Relaxed point defects in Bi2Ge2O7 (C2/m)

Each is one defect in a periodic cell, named by the atoms that it adds and removes. Nearby atoms may have rearranged, and its site needn't be the most stable one. Unless it was free, the lattice is the bulk crystal's, which may come from another functional.

One O vacancy (Bi12Ge12O41, charge +2), loosely relaxed in HSE06:
65
Lattice="1.7262 0 -9.718 0.8631 -9.1016 -4.859 -10.9853 -4.5508 -0.1184" pbc="T T T"
O -2.885 -10.571 -13.528
O -0.378 -9.131 -13.432
O -6.886 -12.176 -13.3
O -5.112 -9.324 -12.57
Ge -3.345 -9.164 -12.575
Ge -6.748 -9.08 -11.918
Ge 0.187 -9.114 -11.75
O 2.024 -9.085 -11.699
O -2.538 -9.068 -11.011
O -7.016 -7.587 -11.049
O -3.765 -6.038 -10.956
O 1.156 -4.695 -11.022
O -0.108 -7.614 -10.905
O -7.073 -10.427 -10.832
Bi -5.584 -11.898 -9.915
Bi 1.745 -2.861 -9.851
Bi -1.885 -1.866 -9.888
Bi -9.219 -10.975 -9.812
Bi -1.95 -7.249 -9.67
Bi -5.586 -6.328 -9.727
O -4.43 -10.601 -8.726
O -4.069 -7.784 -8.673
O -7.338 -12.11 -8.593
O -8.565 -9.149 -8.613
O -0.133 -3.091 -8.606
O -1.288 -9.002 -8.498
O -7.841 -6.043 -8.52
O -0.086 -6.031 -8.539
O -5.018 -4.427 -8.479
Ge -8.444 -4.553 -8
O -9.609 -13.565 -7.815
Ge -4.51 -9.163 -7.688
O -2.304 -4.775 -7.681
Ge -0.534 -4.544 -7.703
Ge -3.944 -4.5 -7.06
Ge -7.869 -9.097 -6.98
Ge -0.28 -9.044 -7.041
O -6.088 -8.962 -6.916
O -3.369 -9.258 -6.325
O -8.286 -10.596 -6.161
O -8.267 -7.658 -6.053
O -0.653 -7.622 -6.068
O -4.42 -5.915 -6.117
O 0.166 -4.457 -6.068
O -4.154 -3.046 -6.122
O -1.004 -1.529 -6.062
Bi -2.685 -7.36 -5.05
Bi -6.419 -11.776 -4.884
Bi -10.067 -7.203 -4.875
Bi -6.244 -6.505 -4.868
Bi 0.827 -6.21 -4.856
Bi -2.782 -1.814 -4.797
O -4.759 -7.658 -3.759
O -1.382 -6.005 -3.759
O -8.258 -5.912 -3.84
O -9.511 -9.014 -3.656
O -5.671 -4.642 -3.735
O -1.214 -3.159 -3.677
Ge -8.687 -4.492 -2.889
Ge -1.623 -4.593 -2.749
Ge -5.028 -4.567 -2.09
O -3.252 -4.414 -2.041
O -8.067 -4.486 -1.231
O -5.48 -3.087 -1.239
O -1.475 -1.356 -1.196

One O vacancy (Bi12Ge12O41, charge +1, atomic moments summing to 0.7 μB), relaxed in HSE06:
65
Lattice="1.7262 0 -9.718 0.8631 -9.1016 -4.859 -10.9853 -4.5508 -0.1184" pbc="T T T"
O -2.92 -10.541 -13.495
O -6.779 -12.194 -13.42
O -0.419 -9.104 -13.42
O -5.142 -9.187 -12.609
Ge -3.371 -9.106 -12.591
Ge -6.775 -9.054 -11.925
Ge 0.303 -9.069 -11.79
O 2.08 -8.901 -11.85
O -7.085 -7.57 -11.059
O -2.62 -9.033 -10.995
O -3.756 -6.056 -10.959
O 1.162 -4.637 -11.016
O -7.057 -10.417 -10.853
O -0.125 -7.614 -10.898
Bi -5.588 -11.904 -9.906
Bi -9.243 -10.938 -9.865
Bi -9.241 -7.308 -9.887
Bi -1.924 -1.867 -9.834
Bi -1.975 -7.252 -9.686
Bi -5.637 -6.326 -9.726
O -4.362 -10.607 -8.722
O -7.385 -12.138 -8.617
O -8.564 -9.144 -8.618
O -4.085 -7.773 -8.621
O -7.803 -5.985 -8.579
O -0.095 -6.015 -8.553
O -1.316 -9.028 -8.498
O -5.01 -4.444 -8.509
O -0.111 -3.069 -8.537
Ge -4.497 -9.185 -7.674
O -2.3 -4.689 -7.678
Ge -0.52 -4.547 -7.678
Ge -8.059 -4.534 -7.623
Ge -3.957 -4.494 -7.076
Ge -7.877 -9.143 -6.984
Ge -0.316 -9.087 -7.033
O -6.097 -9.072 -6.924
O -3.386 -9.264 -6.283
O -8.315 -10.641 -6.166
O -8.267 -7.705 -6.06
O -0.665 -7.647 -6.084
O -4.408 -5.901 -6.12
O -4.216 -3.041 -6.144
O -0.951 -1.473 -6.088
O 0.173 -4.521 -6.042
Bi -2.685 -7.35 -5.036
Bi -6.483 -11.787 -4.906
Bi -10.132 -10.9 -4.898
Bi -10.107 -7.275 -4.904
Bi -6.29 -6.466 -4.902
Bi -2.766 -1.788 -4.865
O -4.762 -7.619 -3.793
O -8.267 -5.947 -3.837
O -9.542 -9.064 -3.66
O -1.355 -6.036 -3.719
O -5.69 -4.641 -3.732
O -1.244 -3.179 -3.718
O -10.49 -4.567 -2.897
Ge -8.708 -4.519 -2.908
Ge -1.61 -4.597 -2.747
Ge -5.023 -4.582 -2.087
O -3.247 -4.489 -2.06
O -8.023 -4.495 -1.273
O -5.447 -3.099 -1.238
O -1.545 -1.405 -1.211

One O vacancy (Bi12Ge12O41), loosely relaxed in HSE06:
65
Lattice="1.7262 0 -9.718 0.8631 -9.1016 -4.859 -10.9853 -4.5508 -0.1184" pbc="T T T"
O -3.036 -10.529 -13.476
O -6.62 -12.198 -13.407
O -0.497 -9.075 -13.373
Ge -3.451 -9.071 -12.596
O -5.18 -9.14 -12.255
O 2.149 -8.961 -12.296
Ge -6.904 -9.059 -11.877
Ge 0.444 -9.054 -11.844
O -7.289 -7.559 -11.061
O -2.574 -9.038 -11.048
O -3.678 -6.054 -11.005
O 1.103 -4.537 -10.951
O -7.244 -10.442 -10.863
O 0.005 -7.634 -10.899
Bi -5.595 -11.84 -9.849
Bi -1.986 -7.274 -9.771
Bi -9.239 -7.211 -9.783
Bi -5.66 -6.344 -9.766
Bi -1.945 -1.832 -9.754
Bi 1.694 -6.332 -9.699
O -4.104 -10.559 -8.709
O -7.533 -12.193 -8.634
O -8.6 -9.083 -8.575
O -3.97 -7.692 -8.597
O -7.58 -5.958 -8.571
O -0.251 -5.959 -8.551
O -4.868 -4.539 -8.621
O -1.38 -9.127 -8.532
O -0.169 -3.049 -8.485
Ge -4.352 -9.14 -7.689
Ge -0.557 -4.518 -7.603
Ge -7.839 -4.533 -7.463
O -2.292 -4.414 -7.259
O -6.033 -9.096 -7.125
Ge -4.041 -4.515 -7.052
Ge -7.806 -9.147 -6.99
Ge -0.439 -9.133 -7.016
O -3.372 -9.169 -6.198
O -4.433 -5.965 -6.155
O -4.49 -3.071 -6.169
O -8.206 -10.636 -6.149
O -0.782 -7.672 -6.095
O -0.808 -1.417 -6.069
O -8.174 -7.728 -6.029
O 0.284 -4.578 -6.04
Bi -2.737 -7.306 -4.958
Bi -6.432 -6.364 -5.014
Bi -2.766 -1.793 -4.987
Bi -6.489 -11.843 -4.927
Bi -10.084 -11.014 -4.876
Bi -10.128 -7.329 -4.919
O -4.888 -7.639 -3.871
O -8.353 -5.997 -3.808
O -9.529 -9.147 -3.693
O -1.127 -6.05 -3.686
O -5.806 -4.571 -3.746
O -1.208 -3.15 -3.735
Ge -8.801 -4.559 -2.9
Ge -1.511 -4.593 -2.776
O 0.407 -0.068 -2.646
O -3.236 -4.718 -2.417
Ge -4.982 -4.59 -2.161
O -8.022 -4.545 -1.303
O -5.308 -3.115 -1.277
O -1.654 -1.46 -1.2

F in place of one O atom (Bi12FGe12O41, charge +1), loosely relaxed in r2SCAN:
66
Lattice="1.7262 0 -9.718 0.8631 -9.1016 -4.859 -10.9853 -4.5508 -0.1184" pbc="T T T"
O -2.893 -10.573 -13.497
O -0.304 -9.138 -13.457
F -6.844 -12.409 -13.292
O -5.143 -9.191 -12.614
Ge -3.345 -9.132 -12.572
Ge -6.829 -9.098 -11.993
O -8.88 -13.628 -11.816
Ge 0.287 -9.13 -11.787
O -7.206 -10.583 -11.125
O -7.148 -7.684 -10.999
O -0.111 -7.626 -10.963
O -3.636 -5.948 -10.986
O 1.141 -4.652 -10.981
O -2.65 -9.113 -10.939
Bi -5.526 -11.85 -9.894
Bi -9.206 -11.036 -9.891
Bi -9.202 -7.401 -9.883
Bi -1.801 -1.822 -9.857
Bi -5.604 -6.291 -9.825
Bi -1.967 -7.255 -9.68
O -8.485 -9.205 -8.652
O -7.705 -6.033 -8.676
O -7.38 -12.104 -8.627
O -4.102 -10.577 -8.579
O -4.123 -7.7 -8.617
O -0.116 -6.052 -8.603
O -5.007 -4.472 -8.563
O -1.372 -9.052 -8.484
O -0.212 -3.123 -8.524
O 1.31 -8.917 -7.757
Ge -0.604 -4.625 -7.688
Ge -4.417 -9.128 -7.63
O -2.367 -4.94 -7.604
Ge -8.1 -4.816 -7.516
Ge -4.047 -4.622 -7.064
Ge -7.829 -9.133 -6.998
Ge -0.327 -9 -7.039
O -6.035 -9.207 -6.858
O -3.339 -9.129 -6.205
O -8.232 -7.587 -6.229
O -8.308 -10.583 -6.112
O -0.704 -7.526 -6.143
O -4.501 -6.063 -6.138
O -7.035 -4.699 -6.137
O 0.13 -4.541 -6.055
O -4.268 -3.162 -6.123
O -0.982 -1.513 -6.079
Bi -2.803 -7.29 -4.989
Bi -6.357 -11.708 -4.936
Bi -6.417 -6.472 -4.872
Bi 0.732 -6.27 -4.838
Bi 0.849 -2.619 -4.827
Bi -2.836 -1.815 -4.8
O -9.533 -8.99 -3.765
O -1.326 -5.864 -3.773
O -5.729 -4.57 -3.757
O -4.636 -7.63 -3.673
O -8.369 -5.979 -3.718
O -1.076 -2.99 -3.605
Ge -8.749 -4.458 -2.902
Ge -1.543 -4.461 -2.748
O -3.229 -4.139 -2.213
Ge -4.991 -4.471 -2.148
O -8.082 -4.427 -1.259
O -5.478 -3.009 -1.266
O -1.462 -1.314 -1.169

F in place of one O atom (Bi12FGe12O41, charge -1), loosely relaxed in r2SCAN:
66
Lattice="1.7262 0 -9.718 0.8631 -9.1016 -4.859 -10.9853 -4.5508 -0.1184" pbc="T T T"
O -2.961 -10.534 -13.466
O -0.292 -9.129 -13.412
O -5.172 -9.142 -12.52
Ge -3.378 -9.094 -12.52
Ge -6.879 -9.038 -11.984
Ge 0.414 -9.184 -11.764
O -7.233 -10.55 -11.151
O -7.204 -7.633 -10.973
O -2.691 -9.088 -10.88
O -0.023 -7.687 -10.909
O -3.505 -5.902 -10.919
O 1.152 -4.501 -10.901
Bi -5.526 -11.849 -9.898
Bi -9.194 -10.934 -9.891
Bi -5.621 -6.292 -9.773
Bi -1.795 -1.818 -9.79
Bi -9.148 -7.178 -9.74
Bi -1.912 -7.301 -9.618
O -7.405 -12.096 -8.646
O -8.457 -9.136 -8.631
O -0.105 -5.989 -8.618
O -4.969 -4.447 -8.561
O -4.052 -10.582 -8.497
O -4.152 -7.7 -8.518
O -7.479 -6.042 -8.505
O -1.334 -9.04 -8.365
O -0.137 -3.056 -8.437
O 1.289 -8.99 -7.902
Ge -7.981 -4.394 -7.784
O -2.344 -4.766 -7.684
Ge -0.567 -4.581 -7.665
Ge -4.403 -9.15 -7.555
Ge -4.007 -4.546 -7.058
Ge -7.822 -9.208 -6.971
O -9.676 -4.915 -7.041
Ge -0.219 -9.016 -6.873
O -6.037 -9.364 -6.824
O -8.349 -10.694 -6.163
O -0.782 -7.448 -6.185
O -7.03 -4.587 -6.161
O -3.382 -9.11 -6.088
O -8.181 -7.718 -6.118
O -4.398 -5.985 -6.112
O -4.258 -3.104 -6.101
O -1.035 -1.52 -6.057
O 0.138 -4.578 -6.028
F -9.91 -13.538 -5.476
Bi -6.472 -6.363 -4.99
Bi -6.363 -11.72 -4.944
Bi -2.812 -7.272 -4.898
Bi 0.871 -2.62 -4.903
Bi 0.737 -6.382 -4.805
Bi -2.793 -1.785 -4.673
O -9.545 -8.989 -3.769
O -8.343 -5.978 -3.735
O -5.731 -4.529 -3.73
O -1.028 -3.019 -3.671
O -4.677 -7.607 -3.649
O -1.257 -5.903 -3.628
Ge -8.774 -4.457 -2.924
Ge -1.479 -4.419 -2.708
O -3.204 -4.08 -2.315
Ge -4.952 -4.453 -2.134
O -7.988 -4.433 -1.322
O -1.631 -1.454 -1.288
O -5.447 -2.995 -1.226

F in place of one O atom (Bi12FGe12O41, atomic moments summing to 0.7 μB), loosely relaxed in r2SCAN:
66
Lattice="1.7262 0 -9.718 0.8631 -9.1016 -4.859 -10.9853 -4.5508 -0.1184" pbc="T T T"
O -2.935 -10.538 -13.473
O -0.297 -9.114 -13.417
O -5.157 -9.186 -12.556
Ge -3.365 -9.101 -12.526
Ge -6.858 -9.079 -12.002
Ge 0.341 -9.166 -11.754
O -7.238 -10.635 -11.247
O -7.146 -7.695 -10.956
O -2.66 -9.081 -10.896
O -0.034 -7.663 -10.902
O -3.534 -5.903 -10.927
O 1.155 -4.525 -10.92
Bi -5.514 -11.814 -9.872
Bi -9.188 -10.957 -9.879
Bi -9.168 -7.234 -9.821
Bi -5.578 -6.279 -9.803
Bi -1.782 -1.812 -9.796
Bi -1.908 -7.297 -9.591
O -8.448 -9.143 -8.652
O -7.402 -12.095 -8.639
O -0.107 -5.983 -8.614
O -4.061 -10.563 -8.51
O -4.146 -7.688 -8.527
O -7.505 -6.085 -8.496
O -5.019 -4.41 -8.546
O -0.116 -3.056 -8.458
O -1.32 -9.028 -8.353
O 1.303 -8.999 -7.867
O -2.357 -4.73 -7.696
Ge -0.574 -4.569 -7.672
Ge -4.409 -9.134 -7.558
Ge -8.051 -4.619 -7.646
Ge -4.02 -4.522 -7.06
Ge -7.827 -9.186 -6.983
O -9.722 -4.874 -6.985
Ge -0.206 -9.003 -6.855
O -6.04 -9.363 -6.822
O -8.364 -10.663 -6.173
O -0.774 -7.429 -6.185
O -3.379 -9.104 -6.099
O -8.176 -7.687 -6.134
O -4.412 -5.971 -6.125
O -7.044 -4.583 -6.147
O -4.275 -3.09 -6.086
O -1.035 -1.524 -6.056
O 0.13 -4.569 -6.03
F -9.908 -13.501 -5.397
Bi -6.318 -11.677 -4.983
Bi -10.108 -7.163 -4.988
Bi -2.813 -7.264 -4.922
Bi -6.439 -6.397 -4.94
Bi 0.722 -6.346 -4.826
Bi -2.787 -1.771 -4.663
O -9.543 -8.975 -3.775
O -4.691 -7.604 -3.663
O -8.328 -5.979 -3.721
O -1.263 -5.902 -3.657
O -5.732 -4.528 -3.738
O -1.029 -3.014 -3.661
Ge -8.76 -4.456 -2.911
Ge -1.485 -4.43 -2.724
O -3.205 -4.097 -2.31
Ge -4.951 -4.457 -2.143
O -7.986 -4.42 -1.307
O -1.612 -1.443 -1.279
O -5.428 -2.986 -1.248

F in place of one O atom (Bi12FGe12O41, charge +1), loosely relaxed in HSE06:
66
Lattice="1.7262 0 -9.718 0.8631 -9.1016 -4.859 -10.9853 -4.5508 -0.1184" pbc="T T T"
O -2.918 -10.561 -13.505
O -0.329 -9.143 -13.444
F -6.862 -12.413 -13.284
Ge -3.358 -9.128 -12.571
O -5.142 -9.16 -12.544
Ge -6.834 -9.091 -11.974
Ge 0.3 -9.148 -11.789
O -7.202 -10.561 -11.091
O -2.642 -9.111 -10.95
O -7.154 -7.675 -10.993
O -0.089 -7.656 -10.952
O -3.641 -5.961 -10.98
O 1.138 -4.636 -10.988
Bi -5.54 -11.845 -9.863
Bi -9.213 -10.98 -9.882
Bi -9.203 -7.383 -9.887
Bi -5.581 -6.302 -9.822
Bi -1.797 -1.798 -9.84
Bi -1.944 -7.276 -9.705
O -7.693 -6.053 -8.661
O -7.402 -12.12 -8.632
O -4.112 -10.561 -8.591
O -8.516 -9.178 -8.646
O -4.093 -7.688 -8.612
O -0.127 -6.027 -8.607
O -4.995 -4.479 -8.554
O -1.356 -9.048 -8.49
O -0.206 -3.112 -8.543
O 1.314 -8.943 -7.673
Ge -0.606 -4.599 -7.699
Ge -4.41 -9.116 -7.642
O -2.36 -4.859 -7.575
Ge -8.094 -4.824 -7.525
Ge -4.04 -4.593 -7.051
Ge -7.829 -9.122 -7.002
Ge -0.34 -9.002 -7.029
O -9.748 -4.587 -7.017
O -6.044 -9.173 -6.94
O -3.354 -9.12 -6.204
O -8.234 -7.603 -6.2
O -8.298 -10.571 -6.128
O -0.708 -7.533 -6.135
O -4.48 -6.022 -6.111
O -7.045 -4.696 -6.144
O 0.141 -4.543 -6.073
O -4.279 -3.134 -6.125
O -0.992 -1.519 -6.084
Bi -2.816 -7.282 -4.976
Bi -6.334 -11.757 -4.942
Bi -10.124 -7.205 -4.935
Bi -6.423 -6.436 -4.875
Bi 0.742 -6.268 -4.876
Bi -2.826 -1.82 -4.822
O -1.301 -5.891 -3.77
O -9.528 -8.994 -3.749
O -4.645 -7.641 -3.687
O -8.381 -5.972 -3.736
O -5.743 -4.572 -3.745
O -1.089 -3.022 -3.628
Ge -8.755 -4.467 -2.896
Ge -1.538 -4.484 -2.763
O -3.231 -4.227 -2.252
Ge -4.984 -4.499 -2.148
O -8.049 -4.45 -1.274
O -5.469 -3.04 -1.268
O -1.497 -1.312 -1.171

F in place of one O atom (Bi12FGe12O41, atomic moments summing to 0.7 μB), loosely relaxed in HSE06:
66
Lattice="1.7262 0 -9.718 0.8631 -9.1016 -4.859 -10.9853 -4.5508 -0.1184" pbc="T T T"
O -2.943 -10.541 -13.463
F -6.839 -12.619 -13.428
O -0.341 -9.059 -13.414
Ge -3.366 -9.089 -12.563
O -5.155 -8.994 -12.552
Ge -6.849 -9.054 -11.993
Ge 0.306 -8.937 -11.757
O 2.055 -8.499 -11.706
O -7.2 -10.561 -11.176
O -7.225 -7.688 -10.962
O -0.276 -7.469 -10.959
O -3.299 -5.886 -10.984
O 1.122 -4.549 -10.982
O -2.688 -9.077 -10.927
Bi -9.216 -11.011 -10.021
Bi -5.561 -11.914 -9.906
Bi -5.577 -6.359 -9.866
Bi -1.788 -1.772 -9.759
Bi -9.148 -7.385 -9.741
Bi -1.988 -7.212 -9.621
O -7.506 -12.16 -8.72
O -4.03 -10.602 -8.621
O -8.478 -9.242 -8.639
O -7.378 -6.191 -8.641
O -0.167 -6.028 -8.639
O -4.903 -4.539 -8.637
O -4.305 -7.74 -8.526
O -0.236 -3.138 -8.456
O -1.388 -9.121 -8.439
O 1.287 -9.061 -7.657
Ge -0.615 -4.647 -7.655
Ge -4.433 -9.223 -7.61
Ge -8.24 -4.96 -7.55
O -2.36 -4.915 -7.414
Ge -4.086 -4.613 -7.064
Ge -7.811 -9.272 -6.988
Ge -0.353 -9.074 -6.994
O -6.041 -9.531 -6.884
O -3.355 -9.134 -6.182
O -8.122 -7.746 -6.175
O -7.102 -4.709 -6.175
O -4.393 -3.145 -6.175
O -8.354 -10.702 -6.117
O -0.672 -7.577 -6.117
O -4.523 -6.02 -6.095
O 0.183 -4.607 -6.057
O -0.907 -1.318 -6.04
Bi -6.339 -11.803 -4.978
Bi -2.826 -7.255 -4.99
Bi -10.1 -7.206 -5.008
Bi -6.454 -6.44 -4.903
Bi 0.736 -6.323 -4.797
Bi -2.816 -1.772 -4.846
O -9.538 -8.975 -3.766
O -8.418 -6.008 -3.751
O -1.317 -5.819 -3.762
O -4.633 -7.633 -3.726
O -5.789 -4.557 -3.715
O -0.978 -2.926 -3.665
Ge -8.787 -4.487 -2.928
Ge -1.485 -4.369 -2.795
O -3.194 -3.945 -2.497
Ge -4.881 -4.424 -2.192
O -8.014 -4.444 -1.341
O -5.42 -3.016 -1.257
O -1.497 -1.351 -1.087

F in place of one O atom (Bi12FGe12O41, charge -1), relaxed in HSE06:
66
Lattice="1.7262 0 -9.718 0.8631 -9.1016 -4.859 -10.9853 -4.5508 -0.1184" pbc="T T T"
O -2.997 -10.532 -13.472
O -0.307 -9.137 -13.403
Ge -3.382 -9.095 -12.52
O -5.163 -9.1 -12.434
Ge -6.878 -9.032 -11.96
Ge 0.425 -9.184 -11.768
O -7.233 -10.525 -11.111
O -7.214 -7.62 -10.969
O -2.654 -9.095 -10.9
O -0.015 -7.696 -10.91
O -3.518 -5.924 -10.925
O 1.148 -4.501 -10.915
Bi -5.53 -11.863 -9.872
Bi -9.197 -10.901 -9.887
Bi -5.615 -6.299 -9.769
Bi -1.787 -1.791 -9.783
Bi -9.147 -7.178 -9.741
Bi -1.891 -7.325 -9.646
O -7.418 -12.116 -8.653
O -8.485 -9.119 -8.621
O -0.118 -5.965 -8.618
O -4.041 -10.58 -8.501
O -4.141 -7.702 -8.531
O -7.485 -6.04 -8.519
O -4.955 -4.461 -8.55
O -0.136 -3.053 -8.455
O -1.317 -9.039 -8.378
O 1.292 -9.011 -7.877
Ge -7.974 -4.383 -7.801
Ge -0.572 -4.561 -7.668
Ge -4.396 -9.145 -7.575
O -2.337 -4.707 -7.62
O -9.674 -4.884 -7.088
Ge -7.817 -9.194 -6.973
Ge -4.007 -4.537 -7.038
O -6.042 -9.33 -6.9
Ge -0.211 -9.015 -6.866
O -8.342 -10.665 -6.159
O -0.775 -7.452 -6.187
O -7.029 -4.591 -6.162
O -3.395 -9.103 -6.096
O -8.177 -7.716 -6.108
O -4.39 -5.978 -6.105
O -4.274 -3.102 -6.087
O 0.154 -4.58 -6.039
O -1.014 -1.51 -6.049
F -9.934 -13.548 -5.469
Bi -10.107 -7.206 -4.999
Bi -6.487 -6.337 -4.987
Bi -6.349 -11.772 -4.937
Bi -2.834 -7.272 -4.896
Bi 0.736 -6.383 -4.83
Bi -2.777 -1.779 -4.694
O -9.529 -8.988 -3.75
O -8.35 -5.972 -3.754
O -4.666 -7.625 -3.656
O -5.745 -4.532 -3.717
O -1.04 -3.038 -3.673
O -1.245 -5.909 -3.647
Ge -8.781 -4.467 -2.923
Ge -1.484 -4.441 -2.719
O -3.21 -4.152 -2.334
Ge -4.953 -4.482 -2.129
O -7.992 -4.454 -1.329
O -1.655 -1.44 -1.285
O -5.451 -3.028 -1.224
